Relaxed structures from a DFT study of SiCl3OH adsorbed on Si-terminated tetragonal MoSi2(112)

They can include metastable forms and reference structures, such as a clean host or a free molecule. Learned potentials proposed many of the starting structures, and made any amorphous part.

A slab (Cl3HMo24OSi61), relaxed in rev-vdW-DF2 with the first 48 atoms held:
90
Lattice="12.8556 0 0 -3.222 9.6417 0 0 0 27.5" pbc="T T F"
Si 3.178 3.18 6
Si 9.606 3.18 6
Si -0.039 6.394 6
Si 6.389 6.394 6
Si 3.172 9.608 6
Si 9.6 9.608 6
Si 5.609 2.397 6.673
Si 12.036 2.397 6.673
Si 2.392 5.611 6.673
Si 8.82 5.611 6.673
Si -0.825 8.825 6.673
Si 5.603 8.825 6.673
Mo 1.581 1.583 7.321
Mo 8.009 1.583 7.321
Mo 4.793 4.797 7.321
Mo 11.22 4.797 7.321
Mo 1.576 8.011 7.321
Mo 8.004 8.011 7.321
Si 3.982 0.769 7.968
Si 10.41 0.769 7.968
Si 0.765 3.983 7.968
Si 7.193 3.983 7.968
Si 3.977 7.197 7.968
Si 10.404 7.197 7.968
Si 3.196 3.199 8.641
Si 9.624 3.199 8.641
Si -0.02 6.413 8.641
Si 6.407 6.413 8.641
Si 3.191 9.627 8.641
Si 9.619 9.627 8.641
Mo 5.597 2.385 9.289
Mo 12.024 2.385 9.289
Mo 2.38 5.599 9.289
Mo 8.808 5.599 9.289
Mo -0.836 8.813 9.289
Mo 5.591 8.813 9.289
Si 1.57 1.571 9.937
Si 7.997 1.571 9.937
Si 4.781 4.785 9.937
Si 11.209 4.785 9.937
Si 1.564 7.999 9.937
Si 7.992 7.999 9.937
Si 4 0.787 10.609
Si 10.428 0.787 10.609
Si 0.784 4.001 10.609
Si 7.212 4.001 10.609
Si 3.995 7.215 10.609
Si 10.423 7.215 10.609
Mo 3.188 3.189 11.267
Mo 9.616 3.189 11.262
Mo -0.028 6.401 11.264
Mo 6.399 6.402 11.263
Mo 3.183 9.617 11.263
Mo 9.611 9.617 11.264
Si 12.031 2.408 11.841
Si 2.386 5.623 11.835
Si 5.604 8.833 11.848
Si 5.61 2.4 11.852
Si 8.819 5.617 11.851
Si -0.824 8.829 11.852
Si 1.596 1.566 12.72
Si 8.02 1.569 12.732
Si 4.812 4.782 12.718
Si 11.229 4.782 12.727
Si 1.589 7.997 12.733
Si 8.014 7.995 12.729
Mo 4.026 0.806 13.168
Mo 10.453 0.808 13.169
Mo 0.808 4.023 13.173
Mo 7.235 4.022 13.169
Mo -2.408 7.234 13.167
Mo 4.023 7.237 13.164
Si 3.221 3.129 13.868
Si 9.649 3.144 13.863
Si 0.003 6.358 13.863
Si 6.435 6.36 13.864
Si 3.218 9.575 13.863
Si 9.65 9.56 13.864
Si -0.566 2.259 14.294
Si 5.829 2.297 14.33
Si 2.666 5.48 14.286
Si 9.049 5.504 14.328
Si -0.586 8.71 14.332
Si 5.827 8.722 14.323
H 0.063 4.171 16.067
O 0.078 4.307 17.044
Cl 1.956 1.905 17.24
Cl 3.005 5.024 17.53
Si 1.388 3.783 17.84
Cl 0.942 3.786 19.819

A slab (Cl3HMo24OSi61), relaxed in rev-vdW-DF2 with the first 48 atoms held:
90
Lattice="12.8556 0 0 -3.222 9.6417 0 0 0 27.5" pbc="T T F"
Si 3.178 3.18 6
Si 9.606 3.18 6
Si -0.039 6.394 6
Si 6.389 6.394 6
Si 3.172 9.608 6
Si 9.6 9.608 6
Si 5.609 2.397 6.673
Si 12.036 2.397 6.673
Si 2.392 5.611 6.673
Si 8.82 5.611 6.673
Si -0.825 8.825 6.673
Si 5.603 8.825 6.673
Mo 1.581 1.583 7.321
Mo 8.009 1.583 7.321
Mo 4.793 4.797 7.321
Mo 11.22 4.797 7.321
Mo 1.576 8.011 7.321
Mo 8.004 8.011 7.321
Si 3.982 0.769 7.968
Si 10.41 0.769 7.968
Si 0.765 3.983 7.968
Si 7.193 3.983 7.968
Si 3.977 7.197 7.968
Si 10.404 7.197 7.968
Si 3.196 3.199 8.641
Si 9.624 3.199 8.641
Si -0.02 6.413 8.641
Si 6.407 6.413 8.641
Si 3.191 9.627 8.641
Si 9.619 9.627 8.641
Mo 5.597 2.385 9.289
Mo 12.024 2.385 9.289
Mo 2.38 5.599 9.289
Mo 8.808 5.599 9.289
Mo -0.836 8.813 9.289
Mo 5.591 8.813 9.289
Si 1.57 1.571 9.937
Si 7.997 1.571 9.937
Si 4.781 4.785 9.937
Si 11.209 4.785 9.937
Si 1.564 7.999 9.937
Si 7.992 7.999 9.937
Si 4 0.787 10.609
Si 10.428 0.787 10.609
Si 0.784 4.001 10.609
Si 7.212 4.001 10.609
Si 3.995 7.215 10.609
Si 10.423 7.215 10.609
Mo 3.188 3.187 11.263
Mo 9.616 3.188 11.263
Mo -0.027 6.403 11.267
Mo 6.4 6.402 11.263
Mo 3.182 9.616 11.264
Mo 9.61 9.617 11.264
Si 5.605 2.408 11.848
Si 8.818 5.618 11.849
Si -0.829 8.837 11.833
Si 12.035 2.404 11.851
Si 2.394 5.614 11.851
Si 5.604 8.829 11.851
Si 1.59 1.569 12.728
Si 8.026 1.568 12.719
Si 4.806 4.781 12.735
Si 11.23 4.782 12.726
Si 1.594 7.994 12.717
Si 8.014 7.997 12.731
Mo 4.026 0.81 13.172
Mo 10.452 0.808 13.169
Mo 0.808 4.021 13.168
Mo 7.239 4.023 13.169
Mo -2.409 7.235 13.164
Mo 4.02 7.236 13.167
Si 3.22 3.147 13.858
Si 9.652 3.146 13.863
Si 0.005 6.346 13.869
Si 6.435 6.362 13.862
Si 3.216 9.559 13.866
Si 9.644 9.57 13.867
Si -0.588 2.288 14.328
Si 5.886 2.263 14.315
Si 2.626 5.502 14.329
Si 9.054 5.507 14.323
Si -0.575 8.692 14.279
Si 5.825 8.724 14.329
H 3.61 1.227 16.056
O 3.701 1.28 17.037
Cl 2.254 8.437 17.19
Cl -1.025 8.315 17.542
Si 0.628 9.514 17.826
Cl 4.034 0.302 19.799

A slab (Cl3HMo24OSi61), relaxed in rev-vdW-DF2 with the first 48 atoms held:
90
Lattice="12.8556 0 0 -3.222 9.6417 0 0 0 27.5" pbc="T T F"
Si 3.178 3.18 6
Si 9.606 3.18 6
Si -0.039 6.394 6
Si 6.389 6.394 6
Si 3.172 9.608 6
Si 9.6 9.608 6
Si 5.609 2.397 6.673
Si 12.036 2.397 6.673
Si 2.392 5.611 6.673
Si 8.82 5.611 6.673
Si -0.825 8.825 6.673
Si 5.603 8.825 6.673
Mo 1.581 1.583 7.321
Mo 8.009 1.583 7.321
Mo 4.793 4.797 7.321
Mo 11.22 4.797 7.321
Mo 1.576 8.011 7.321
Mo 8.004 8.011 7.321
Si 3.982 0.769 7.968
Si 10.41 0.769 7.968
Si 0.765 3.983 7.968
Si 7.193 3.983 7.968
Si 3.977 7.197 7.968
Si 10.404 7.197 7.968
Si 3.196 3.199 8.641
Si 9.624 3.199 8.641
Si -0.02 6.413 8.641
Si 6.407 6.413 8.641
Si 3.191 9.627 8.641
Si 9.619 9.627 8.641
Mo 5.597 2.385 9.289
Mo 12.024 2.385 9.289
Mo 2.38 5.599 9.289
Mo 8.808 5.599 9.289
Mo -0.836 8.813 9.289
Mo 5.591 8.813 9.289
Si 1.57 1.571 9.937
Si 7.997 1.571 9.937
Si 4.781 4.785 9.937
Si 11.209 4.785 9.937
Si 1.564 7.999 9.937
Si 7.992 7.999 9.937
Si 4 0.787 10.609
Si 10.428 0.787 10.609
Si 0.784 4.001 10.609
Si 7.212 4.001 10.609
Si 3.995 7.215 10.609
Si 10.423 7.215 10.609
Mo 3.188 3.188 11.263
Mo 9.616 3.188 11.264
Mo -0.028 6.403 11.263
Mo 6.4 6.403 11.264
Mo 3.183 9.617 11.262
Mo 9.61 9.616 11.267
Si 12.031 2.409 11.836
Si 2.393 5.619 11.848
Si 5.598 8.835 11.841
Si 5.608 2.403 11.851
Si 8.82 5.616 11.852
Si -0.823 8.828 11.851
Si 1.6 1.568 12.719
Si 8.017 1.568 12.727
Si 4.803 4.782 12.729
Si 11.233 4.783 12.733
Si 1.587 7.997 12.732
Si 8.018 7.994 12.721
Mo 4.023 0.808 13.169
Mo 10.452 0.809 13.173
Mo 0.812 4.023 13.165
Mo 7.236 4.021 13.167
Mo -2.407 7.234 13.167
Mo 4.02 7.235 13.169
Si 3.224 3.147 13.864
Si 9.647 3.145 13.863
Si 6.439 6.347 13.863
Si 0.006 6.362 13.863
Si 3.216 9.573 13.863
Si 9.643 9.558 13.867
Si -0.548 2.268 14.289
Si 5.836 2.291 14.328
Si 2.615 5.509 14.323
Si 9.058 5.497 14.331
Si -0.607 8.726 14.33
Si 5.854 8.689 14.295
H 9.734 0.957 16.072
O 9.758 1.091 17.05
Cl 8.335 8.272 17.232
Cl -0.148 1.711 17.536
Si 11.051 0.522 17.842
Cl 10.607 0.528 19.822

A slab (Cl3HMo24OSi61), relaxed in rev-vdW-DF2 with the first 48 atoms held:
90
Lattice="12.8556 0 0 -3.222 9.6417 0 0 0 27.5" pbc="T T F"
Si 3.178 3.18 6
Si 9.606 3.18 6
Si -0.039 6.394 6
Si 6.389 6.394 6
Si 3.172 9.608 6
Si 9.6 9.608 6
Si 5.609 2.397 6.673
Si 12.036 2.397 6.673
Si 2.392 5.611 6.673
Si 8.82 5.611 6.673
Si -0.825 8.825 6.673
Si 5.603 8.825 6.673
Mo 1.581 1.583 7.321
Mo 8.009 1.583 7.321
Mo 4.793 4.797 7.321
Mo 11.22 4.797 7.321
Mo 1.576 8.011 7.321
Mo 8.004 8.011 7.321
Si 3.982 0.769 7.968
Si 10.41 0.769 7.968
Si 0.765 3.983 7.968
Si 7.193 3.983 7.968
Si 3.977 7.197 7.968
Si 10.404 7.197 7.968
Si 3.196 3.199 8.641
Si 9.624 3.199 8.641
Si -0.02 6.413 8.641
Si 6.407 6.413 8.641
Si 3.191 9.627 8.641
Si 9.619 9.627 8.641
Mo 5.597 2.385 9.289
Mo 12.024 2.385 9.289
Mo 2.38 5.599 9.289
Mo 8.808 5.599 9.289
Mo -0.836 8.813 9.289
Mo 5.591 8.813 9.289
Si 1.57 1.571 9.937
Si 7.997 1.571 9.937
Si 4.781 4.785 9.937
Si 11.209 4.785 9.937
Si 1.564 7.999 9.937
Si 7.992 7.999 9.937
Si 4 0.787 10.609
Si 10.428 0.787 10.609
Si 0.784 4.001 10.609
Si 7.212 4.001 10.609
Si 3.995 7.215 10.609
Si 10.423 7.215 10.609
Mo 3.188 3.188 11.263
Mo 9.616 3.187 11.263
Mo -0.028 6.402 11.263
Mo 6.401 6.403 11.267
Mo 3.183 9.617 11.264
Mo 9.61 9.616 11.265
Si 12.033 2.408 11.848
Si 2.39 5.618 11.849
Si 5.599 8.837 11.833
Si 5.607 2.404 11.851
Si 8.821 5.614 11.851
Si -0.823 8.829 11.851
Si 1.598 1.568 12.719
Si 8.018 1.569 12.728
Si 4.803 4.782 12.726
Si 11.234 4.781 12.735
Si 1.586 7.997 12.73
Si 8.022 7.994 12.717
Mo 4.024 0.808 13.169
Mo 10.454 0.81 13.172
Mo 0.811 4.023 13.169
Mo 7.236 4.021 13.168
Mo -2.407 7.235 13.166
Mo 4.019 7.235 13.164
Si 3.224 3.146 13.863
Si 9.647 3.147 13.859
Si 6.433 6.346 13.869
Si 0.007 6.362 13.862
Si 3.217 9.57 13.867
Si 9.643 9.559 13.866
Si -0.542 2.263 14.315
Si 5.838 2.289 14.328
Si 2.626 5.507 14.323
Si 9.054 5.502 14.329
Si -0.603 8.724 14.329
Si 5.851 8.693 14.279
H 10.048 1.204 16.067
O 10.145 1.253 17.047
Cl 8.69 8.403 17.191
Cl 5.409 8.291 17.541
Si 7.067 9.483 17.831
Cl 10.473 0.262 19.806

A slab (Cl3HMo24OSi61), relaxed in rev-vdW-DF2 with the first 48 atoms held:
90
Lattice="12.8556 0 0 -3.222 9.6417 0 0 0 27.5" pbc="T T F"
Si 3.178 3.18 6
Si 9.606 3.18 6
Si -0.039 6.394 6
Si 6.389 6.394 6
Si 3.172 9.608 6
Si 9.6 9.608 6
Si 5.609 2.397 6.673
Si 12.036 2.397 6.673
Si 2.392 5.611 6.673
Si 8.82 5.611 6.673
Si -0.825 8.825 6.673
Si 5.603 8.825 6.673
Mo 1.581 1.583 7.321
Mo 8.009 1.583 7.321
Mo 4.793 4.797 7.321
Mo 11.22 4.797 7.321
Mo 1.576 8.011 7.321
Mo 8.004 8.011 7.321
Si 3.982 0.769 7.968
Si 10.41 0.769 7.968
Si 0.765 3.983 7.968
Si 7.193 3.983 7.968
Si 3.977 7.197 7.968
Si 10.404 7.197 7.968
Si 3.196 3.199 8.641
Si 9.624 3.199 8.641
Si -0.02 6.413 8.641
Si 6.407 6.413 8.641
Si 3.191 9.627 8.641
Si 9.619 9.627 8.641
Mo 5.597 2.385 9.289
Mo 12.024 2.385 9.289
Mo 2.38 5.599 9.289
Mo 8.808 5.599 9.289
Mo -0.836 8.813 9.289
Mo 5.591 8.813 9.289
Si 1.57 1.571 9.937
Si 7.997 1.571 9.937
Si 4.781 4.785 9.937
Si 11.209 4.785 9.937
Si 1.564 7.999 9.937
Si 7.992 7.999 9.937
Si 4 0.787 10.609
Si 10.428 0.787 10.609
Si 0.784 4.001 10.609
Si 7.212 4.001 10.609
Si 3.995 7.215 10.609
Si 10.423 7.215 10.609
Mo 3.189 3.187 11.262
Mo 9.616 3.188 11.263
Mo -0.027 6.403 11.266
Mo 6.4 6.403 11.263
Mo 3.182 9.616 11.265
Mo 9.61 9.616 11.261
Si 5.607 2.406 11.849
Si 12.035 2.404 11.847
Si 8.819 5.617 11.85
Si -0.831 8.838 11.836
Si 2.394 5.615 11.852
Si 5.603 8.831 11.851
Si 1.591 1.567 12.729
Si 8.023 1.568 12.727
Si 4.807 4.783 12.73
Si 11.23 4.78 12.725
Si 1.595 7.994 12.715
Si 8.016 7.996 12.727
Mo 4.025 0.811 13.172
Mo 10.454 0.808 13.169
Mo 0.81 4.02 13.167
Mo 7.238 4.023 13.169
Mo -2.408 7.235 13.166
Mo 4.02 7.236 13.169
Si 3.223 3.148 13.854
Si 9.652 3.144 13.864
Si 0.006 6.339 13.865
Si 6.435 6.358 13.864
Si 3.218 9.566 13.867
Si 9.646 9.566 13.862
Si -0.576 2.28 14.318
Si 5.863 2.277 14.322
Si 2.632 5.497 14.331
Si 9.056 5.504 14.324
Si -0.555 8.675 14.281
Si 5.839 8.717 14.326
H 3.137 1.193 15.992
O 2.978 1.488 16.92
Cl 0.113 0.596 17.524
Cl -0.52 8.187 17.655
Si 2.131 0.508 17.893
Cl 2.473 1.099 19.804
